Relaxed structures: amorphous Zn50Ga27Si17Ge6 oxide

A learned potential made each cell by melting and quenching, and DFT then relaxed it at 0 K.

A cell of the glass, with its volume free (Ga12Ge2O57Si7Zn21), relaxed in r2SCAN+rVV10:
99
Lattice="10.6627 0 0 0 10.6627 0 0 0 10.6627" pbc="T T T"
Zn 2.731 6.431 0.028
O 1.429 7.971 0.094
O 5.103 0.93 0.22
O 8.349 7.665 0.273
O 1.363 5.122 0.36
O 2.28 1.958 0.786
Zn 5.538 6.806 0.805
Zn 6.869 1.124 0.862
Ga 8.575 5.941 0.934
Ga 9.986 0.338 1.028
Si 6.454 3.875 1
O 5.777 8.832 1.295
Ga 4.021 1.778 1.502
O 4.927 3.564 1.521
O 6.871 5.4 1.478
O 3.931 6.216 1.524
Ga 7.678 8.886 1.53
Si 1.563 8.598 1.606
O 8.21 10.617 1.588
O 7.468 2.8 1.7
O 3.031 9.3 1.694
O 0.302 9.604 1.832
Ga 0.491 5.187 1.929
O 9.697 6.308 2.372
Ge 4.553 9.431 2.545
O 10.418 1.309 2.643
Ga 3.751 4.662 2.612
Zn 1.245 2.662 2.654
O 4.758 0.49 2.838
O 10.19 3.805 2.824
O 1.336 7.552 2.83
O 1.944 4.844 3.004
O 3.18 2.658 3.062
Zn 8.807 2.37 3.157
O 8.008 8.285 3.22
Zn 10.153 7.955 3.566
Zn 0.382 0.077 3.888
O 4.884 8.592 3.998
Zn 9.476 5.158 4.121
Zn 3.543 1.196 4.31
O 4.293 5.377 4.31
Zn 1.972 6.3 4.258
O 2.158 0.005 4.542
Si 7.658 7.893 4.762
O 8.344 1.598 4.924
O 6.53 6.715 4.967
O 10.59 9.245 5.032
Ga 4.608 7.13 5.095
O 0.426 5.541 5.202
O 9.027 7.053 5.152
O 8.209 4.325 5.306
O 2.716 7.454 5.562
Zn 1.873 9.172 5.618
Zn 4.248 4.063 5.676
O 7.542 9.16 5.744
O 4.348 2.152 5.753
Zn 7.343 0.384 6.039
Ga 8.901 2.795 6.218
O 0.078 2.86 6.19
Ga 7.113 5.42 6.242
Ge 0.887 4.374 6.431
Zn 9.48 9.352 6.572
O 2.608 4.336 6.66
Zn 9.653 6.551 6.982
O 4.833 7.256 6.959
Si 4.539 1.486 7.215
O 5.714 4.551 7.185
O 3.513 0.252 7.383
O 6.136 1.173 7.357
O 8.858 0.26 7.524
Zn 2.937 7.296 7.565
O 7.751 6.357 7.682
O 0.278 5.378 7.782
O 1.753 8.952 7.797
O 8.193 3.205 7.874
O 9.537 8.118 8.179
Ga 5.299 6.105 8.303
O 4.448 2.593 8.424
Ga 6.412 2.942 8.391
Zn 3.089 3.98 8.556
Si 2.762 10.041 8.551
O 3.489 5.868 8.937
Ga 7.781 7.703 9.033
O 1.489 3.061 9.067
Si 8.411 10.658 9.062
O 7.189 9.527 9.191
O 3.814 9.137 9.336
O 1.794 0.38 9.402
Zn 0.268 8.704 9.387
Zn 0.322 4.704 9.534
O 7.795 1.34 9.748
O 6.117 6.977 9.66
Zn 8.869 2.974 9.802
O 6.498 3.792 10.048
Zn 5.393 9.851 10.034
O 9.673 10.113 9.975
Si 1.392 1.82 10.096
O 9.279 4.723 10.459
O 10.488 1.843 10.594

A cell of the glass, with its volume free (Ga10Ge3O55Si7Zn20), relaxed in r2SCAN+rVV10:
95
Lattice="10.7828 0 0 0 10.7828 0 0 0 10.7828" pbc="T T T"
Zn 9.517 9.482 0.037
Si 3.938 0.091 0.209
O 9.831 2.528 0.409
Ga 9.484 6.169 0.509
O 8.146 10.761 0.613
O 5.485 0.022 0.713
Zn 7.976 3.043 0.764
O 0.645 8.496 0.784
O 8.125 5.02 0.983
O 5.338 5.236 1.198
O 1.529 2.388 1.434
O 3.024 0.126 1.574
Ga 3.689 4.539 1.557
Si 10.724 2.361 1.776
Ge 6.789 5.62 2.014
O 10.309 6.419 2.291
O 6.84 7.307 2.358
Ge 0.05 8.104 2.36
Zn 8.433 0.469 2.485
O 10.399 0.892 2.456
O 4.247 3.04 2.496
O 9.347 9.018 2.488
O 7.67 2.278 2.576
Zn 1.311 10.736 2.63
O 2.59 5.539 2.684
O 10.369 3.555 2.847
Ga 3.537 1.407 2.874
Zn 0.764 5.043 3.172
Zn 5.981 2.757 3.405
Ga 7.865 8.375 3.355
O 1.094 8.912 3.537
O 5.139 0.82 3.631
O 7.099 4.758 3.561
O 7.252 10.084 3.63
Zn 8.661 3.396 3.865
O 2.259 0.919 4.055
Zn 3.509 5.657 4.297
Si 5.834 10.38 4.379
O 4.932 9.085 4.581
Zn 6.859 6.014 5.033
O 8.016 7.598 5.029
O 0.834 5.354 5.124
O 5.747 2.852 5.339
O 4.95 6.328 5.378
Ga 1.237 9.115 5.374
O 8.917 2.414 5.468
O 3.355 4.206 5.568
O 6.308 0.184 5.891
Zn 2.604 1.225 5.931
Zn 10.512 1.453 5.901
O 2.424 7.812 5.882
Ga 4.278 7.992 5.898
Ge 1.725 4.204 6.156
O 1.018 10.713 6.224
O 1.206 2.584 6.255
Si 5.608 1.648 6.402
Zn 5.139 4.399 6.533
O 10.627 8.435 6.546
O 7.187 4.949 6.627
Ga 8.916 7.742 6.602
Zn 0.843 6.664 6.716
O 4.157 1.283 6.942
Ga 8.355 2.308 7.24
O 9.528 6.093 7.155
O 4.847 8.62 7.498
O 6.579 2.091 7.645
Zn 6.385 9.78 7.561
O 9.548 0.999 7.717
O 1.557 5.109 7.711
Si 8.318 5.159 7.751
Zn 10.773 10.136 7.822
O 7.831 8.321 7.985
O 9.037 3.778 8.242
O 4.681 4.145 8.352
Zn 0.181 4.295 9.011
Zn 3.319 5.21 9.004
O 7.693 5.893 9.055
O 1.007 2.593 9.198
O 6.728 10.557 9.172
Zn 5.315 2.644 9.274
O 2.978 7.046 9.338
Ga 4.357 8.27 9.27
Si 7.46 7.475 9.396
Zn 10.304 1.396 9.585
O 10.744 10.295 9.658
O 5.991 7.752 9.92
O 3.516 9.669 10.043
O 3.763 1.568 10.245
O 0.086 5.827 10.186
Zn 1.454 7.252 10.375
O 6.747 2.085 10.46
Ga 2.248 2.616 10.504
Si 6.799 0.431 10.599
O 8.634 7.723 10.551
O 2.871 4.339 10.72

A cell of the glass, with its volume free (Ga12Ge2O57Si7Zn21), relaxed in r2SCAN+rVV10:
99
Lattice="10.5538 0 0 0 10.5538 0 0 0 10.5538" pbc="T T T"
O 7.687 9.142 0.154
Si 5.191 1.738 0.36
O 1.831 4.748 0.44
O 4.914 0.12 0.506
Zn 5.053 7.287 0.725
Ga 0.433 0.593 0.773
Si 2.151 6.201 1.087
Si 7.171 5.075 1.157
O 9.2 0.767 1.284
Zn 0.443 3.698 1.284
O 8.134 6.383 1.355
O 0.936 7.18 1.439
O 1.565 9.799 1.391
Zn 7.74 2.017 1.534
O 5.643 5.528 1.463
Zn 3.37 10.13 1.459
Ga 8.302 9.806 1.743
O 5.181 2.522 1.79
O 0.945 1.97 1.963
Zn 4.224 4.297 2.028
O 7.785 3.888 2.13
O 4.552 8.499 2.17
O 3.017 5.875 2.426
O 7.02 0.168 2.733
O 9.344 8.578 2.717
Zn 0.782 8.647 2.806
Ge 8.431 7.093 2.917
Ga 5.467 9.816 3.139
O 3.086 3.351 3.231
O 0.154 4.284 3.19
O 3.915 0.285 3.312
Zn 3.553 7.373 3.485
O 6.925 7.802 3.491
Ga 0.361 1.773 3.695
Zn 4.447 2.132 3.686
O 9.089 2.15 3.836
Ga 8.859 3.995 3.752
Ga 1.814 4.304 4.086
O 8.748 5.867 4.082
O 0.659 0.014 4.156
O 1.986 8.165 4.317
Zn 7.8 0.866 4.509
Zn 2.519 10.161 4.555
O 4.905 6.866 4.806
O 6.039 1.746 5.012
Si 6.202 7.822 4.968
O 5.704 9.379 4.978
O 1.214 2.805 5.158
O 4.967 4.057 5.217
O 2.438 5.535 5.316
O 7.667 3.926 5.425
O 8.519 10.181 5.689
Si 6.22 3.226 5.816
Ga 1.546 7.16 5.894
Zn 10.394 10.191 5.912
Ga 4.207 5.584 5.971
Zn 8.557 5.698 6.058
O 10.384 6.443 6.249
O 7.121 7.442 6.242
O 3.244 10.494 6.233
Zn 5.053 0.35 6.266
Si 1.295 2.617 6.802
O 0.699 8.767 6.925
O 0.337 1.27 7.006
O 3.058 7.392 7.111
Zn 7.527 9.408 7.058
O 2.772 2.347 7.409
O 5.942 2.844 7.38
Zn 2.53 9.289 7.494
O 5.133 5.617 7.58
O 0.548 3.77 7.681
Ga 10.179 7.415 7.815
O 6.022 10.379 7.882
O 8.39 5.685 8.022
Zn 4.239 3.531 8.217
Zn 6.683 6.691 8.183
O 8.556 2.789 8.369
O 8.617 8.292 8.397
Zn 6.953 1.531 8.511
Ga 9.965 1.604 8.573
O 2.936 4.921 8.602
O 8.646 0.273 8.749
Ga 3.771 6.569 8.662
Zn 2.629 1.204 9.052
Ge 8.627 4.349 9.139
Ga 1.146 4.89 9.116
O 0.742 6.759 9.088
O 5.344 7.623 9.34
Zn 4.934 9.601 9.332
O 2.907 9.796 9.313
Si 8.825 9.427 9.583
O 0.797 1.561 9.783
O 4.135 2.293 9.813
O 10.052 4.341 10.145
O 7.205 4.639 10.154
O 10.323 9.456 10.157
Zn 1.406 8.396 10.272
O 6.733 1.852 10.419
O 3.128 7.018 10.549

A cell of the glass, with its volume free (Ga12Ge3O60Si7Zn22), relaxed in r2SCAN+rVV10:
104
Lattice="10.9489 0 0 0 10.9489 0 0 0 10.9489" pbc="T T T"
Ga 6.934 5.917 0.055
O 0.656 7.571 0.056
O 8.25 10.41 0.127
O 7.714 2.659 0.2
Si 6.638 10.33 0.203
Ga 4.577 1.698 0.523
O 3.352 0.387 0.813
Ga 9.901 7.495 0.809
O 3.213 8.771 0.799
O 9.999 1.558 1.084
O 2.238 3.62 1.137
Ga 9.718 10.661 1.261
Si 8.82 2.652 1.398
O 9.677 4.041 1.414
Ga 1.775 7.865 1.602
O 6.7 5.261 1.734
O 6.011 10.248 1.743
O 2.439 6.209 1.815
O 10.282 8.99 1.851
Ga 4.079 9.951 2.006
O 5.028 2.357 2.173
Si 2.279 4.726 2.332
O 10.113 6.449 2.292
O 7.968 2.294 2.681
Zn 5.395 4.232 2.69
Si 10.273 4.901 2.666
Zn 7.059 0.523 2.985
O 8.834 10.689 3.014
O 0.841 4.503 3.1
O 3.531 4.395 3.294
O 4.608 8.366 3.296
Zn 7.655 5.665 3.385
O 1.867 8.56 3.35
O 3.61 0.007 3.519
O 7.578 7.603 3.518
Zn 9.201 8.762 3.557
Ga 4.383 1.665 3.767
O 9.279 4.636 3.919
Ge 6.11 8.248 4.219
Zn 2.029 10.27 4.38
O 6.098 1.351 4.464
Zn 7.66 2.849 4.508
O 6.502 4.406 4.452
Ga 3.177 7.75 4.463
Zn 9.587 0.394 4.671
O 0.598 0.357 5.112
O 3.504 2.461 5.157
Zn 2.88 4.297 5.16
O 6.623 9.618 5.155
O 2.717 6.236 5.36
O 5.411 7.124 5.399
O 8.953 1.944 5.523
O 9.36 9.406 5.465
Zn 10.07 4.775 5.663
O 3.007 9.116 5.817
O 10.649 6.739 5.853
Zn 5.849 0.251 5.992
O 1.026 4.245 6.142
Zn 6.879 4.685 6.325
Ga 1.264 6.131 6.549
Zn 10.548 8.404 6.714
Ga 7.938 9.364 6.699
Ge 0.654 0.459 6.867
O 8.641 4.552 6.88
Ga 3.555 2.133 6.964
Si 5.572 7.117 7.036
O 7.317 0.013 7.393
O 4.613 0.754 7.369
O 1.745 1.728 7.368
Zn 8.563 1.703 7.356
O 5.607 5.542 7.42
O 6.986 7.853 7.413
O 1.023 9.753 7.45
O 3.301 3.845 7.637
Ge 2.757 8.791 7.578
O 4.354 7.828 7.799
O 10.203 0.712 7.876
Ga 1.403 3.63 7.932
O 1.745 7.346 7.892
O 9.216 8.827 8.204
O 0.401 5.204 8.449
O 7.071 2.53 8.484
Zn 9.482 4.957 8.526
Zn 6.023 0.86 8.662
Zn 4.488 5.072 8.948
Zn 10.279 10.061 9.114
O 3.135 9.494 9.151
O 9.538 2.935 9.265
Zn 7.691 8.194 9.299
Zn 1.35 6.459 9.635
O 1.453 2.904 9.726
Si 7.971 3.2 9.652
O 7.806 4.829 9.696
O 2.784 5.212 9.97
O 5.402 6.422 10.135
Zn 4.451 8.167 10.062
Zn 10.866 1.803 10.225
O 6.188 9.119 10.182
O 4.121 3.037 10.302
Si 2.642 3.699 10.53
O 5.908 0.731 10.556
Zn 2.177 10.304 10.607
O 0.253 10.759 10.595
O 8.352 7.2 10.845

A cell of the glass, with its volume free (Ga10Ge3O55Si7Zn20), relaxed in r2SCAN+rVV10:
95
Lattice="10.4225 0 0 0 10.4225 0 0 0 10.4225" pbc="T T T"
Zn 2.158 1.004 0.015
O 1.382 4.977 0.173
O 4.228 8.399 0.24
O 0.203 1.575 0.273
O 7.169 5.425 0.505
O 2.927 2.743 0.588
O 4.209 5.595 0.557
O 7.959 0.125 0.786
Zn 7.509 7.349 0.784
O 9.401 7.388 0.871
Si 0.203 8.429 0.881
Zn 0.977 3.257 1.025
O 9.433 4.268 1.212
Ga 9.55 0.669 1.481
Zn 5.635 4.73 1.526
O 1.432 7.542 1.525
O 3.011 0.061 1.624
O 5.739 2.776 1.583
Zn 0.166 5.887 1.653
Zn 3.121 6.521 1.777
Ga 4.706 9.189 1.825
Zn 4.036 1.775 2.055
O 0 9.595 2.057
O 6.282 7.955 2.197
O 5.474 0.207 2.686
Zn 6.845 1.64 2.732
Zn 1.921 9.318 2.692
O 8.816 1.516 2.983
O 0.756 3.074 3.003
Zn 9.246 3.459 2.988
O 3.673 8.043 2.978
O 2.407 5.167 3.085
O 5.513 5.431 3.388
O 10.137 5.936 3.643
Ge 6.183 7.024 3.665
O 3.185 2.52 3.798
Si 2.045 3.731 3.761
O 8.026 4.356 4.113
O 7.777 6.973 4.408
O 1.428 8.407 4.385
O 6.143 2.147 4.568
Si 8.804 5.718 4.569
Zn 1.388 6.178 4.613
Zn 5.627 10.408 4.604
Zn 9.59 1.099 4.746
Zn 5.885 4.039 4.69
Ga 3.506 8.224 4.833
O 1.127 0.509 4.887
O 5.364 7.825 5.026
O 3.777 10.056 5.102
Ga 2.843 1.218 5.177
O 1.682 4.178 5.306
Si 0.809 9.428 5.503
O 9.631 9.589 5.579
O 6.975 10.357 5.911
O 2.735 6.878 5.953
O 9.276 5.537 6.106
Ga 6.877 1.865 6.28
O 8.768 1.901 6.267
O 4.557 4.435 6.253
Ga 2.853 3.729 6.721
Zn 6.294 7.819 6.695
O 2.766 1.949 6.78
Zn 9.104 3.743 6.823
O 7.022 3.832 6.941
O 1.432 8.911 6.921
Ga 8.372 9.767 6.918
O 8.044 8.043 7.323
O 5.389 1.624 7.371
Si 2.022 7.408 7.354
Ge 5.605 4.59 7.687
Zn 9.185 6.682 7.746
O 0.744 6.519 7.813
O 5.132 9.068 7.793
O 0.038 3.278 8.125
O 5.781 6.339 8.051
Ge 4.742 0.307 8.267
O 2.536 4.548 8.319
O 3.096 7.479 8.539
O 8.346 0.193 8.62
Ga 0.707 4.869 8.837
O 3.161 0.234 8.982
Zn 9.465 1.91 9.033
O 5.024 3.778 9.136
Ga 5.009 7.69 9.148
O 9.216 5.385 9.222
O 5.892 0.54 9.728
O 7.969 3.059 9.823
O 6.857 8.518 9.805
Zn 2.549 8.914 9.771
Si 7.304 10.079 9.82
Ga 3.316 4.309 10.013
O 0.675 9.15 9.951
Zn 6.128 2.487 10.091
Si 8.41 4.539 10.366

A cell of the glass, with its volume free (Ga12Ge2O57Si7Zn21), relaxed in r2SCAN+rVV10:
99
Lattice="10.6236 0 0 0 10.6236 0 0 0 10.6236" pbc="T T T"
Ga 0.414 4.153 0.113
O 10.332 0.005 0.235
Zn 4.87 3.188 0.191
Si 8.121 2.936 0.284
O 6.7 3.593 0.263
Si 0.69 9.256 0.385
O 2.189 9.854 0.458
O 4.331 5.26 0.597
Zn 3.984 8.991 0.764
O 5.344 10.351 1.03
O 3.617 2.017 1.115
O 0.725 2.738 1.249
Ga 6.972 9.645 1.322
O 0.397 5.375 1.495
O 6.383 7.948 1.684
Zn 9.995 1.188 1.783
O 8.741 2.792 1.84
O 8.547 6.661 1.752
O 0.346 8.543 1.852
Ga 4.432 6.003 2.308
Ga 10.322 6.856 2.304
O 3.614 7.736 2.324
Zn 4.802 0.918 2.375
Zn 2.151 2.073 2.406
Zn 10.292 3.866 2.589
O 8.112 10.434 2.576
Si 7.188 6.948 2.68
O 6.171 5.711 2.9
O 0.747 0.814 3.092
O 5.821 2.308 3.227
Zn 7.636 2.765 3.523
O 3.722 4.925 3.643
Zn 0.78 9.59 3.609
O 3.726 10.225 3.562
Si 3.56 8.6 3.751
O 10.37 6.582 4.122
O 7.628 7.656 4.065
O 2.999 2.427 4.162
Ga 4.644 3.319 4.155
Si 8.364 10.54 4.201
O 8.379 4.401 4.291
O 0.424 3.684 4.365
O 2.073 8.391 4.434
O 8.805 1.472 4.472
O 4.708 7.921 4.649
O 9.694 9.665 4.657
Zn 0.116 1.766 4.812
Zn 2.21 4.178 5
Zn 3.13 0.699 5.117
Ga 9.934 5.018 5.078
O 7.132 10.134 5.189
Zn 9.327 7.769 5.328
Zn 4.5 5.964 5.378
Ga 6.407 8.171 5.521
Zn 7.069 4.772 5.589
O 5.255 3.944 5.756
O 1.186 0.666 5.963
O 2.65 5.946 5.963
O 6.201 6.399 6.143
Ga 1.955 7.694 6.331
O 4.09 1.15 6.717
O 0.174 8.203 6.713
Zn 10.455 10.106 6.65
O 10.018 5.508 6.794
O 8.096 8.192 6.768
O 2.124 3.54 6.966
O 2.862 9.108 7.011
O 5.772 8.928 7.168
Ga 7.288 10.004 7.175
Zn 2.406 0.236 7.556
O 7.449 4.458 7.553
O 10.201 2.894 7.707
Zn 5.614 3.882 7.754
Ga 2.537 5.206 7.809
Zn 7.314 6.661 7.777
O 6.531 0.882 7.923
O 9.062 10.451 8.011
Si 4.949 1.146 8.105
Si 1.131 2.886 8.113
Ga 9.179 4.435 8.16
O 1.743 6.772 8.211
Ga 10.598 7.219 8.33
Zn 4.272 8.832 8.279
O 4.304 5.315 8.411
O 1.621 1.496 8.806
O 4.768 2.589 8.882
O 9.177 6.285 9.033
O 4.115 0.077 9.058
O 1.423 4.127 9.231
O 6.531 6.519 9.565
Ge 8.911 10.572 9.744
Ge 4.836 6.248 9.828
O 0.141 8.403 9.788
O 4.043 7.793 9.884
O 9.27 3.821 10.097
Zn 2.841 0.967 10.304
O 8.134 1.383 10.372
O 7.956 9.23 10.39
Zn 8.139 7.118 10.481
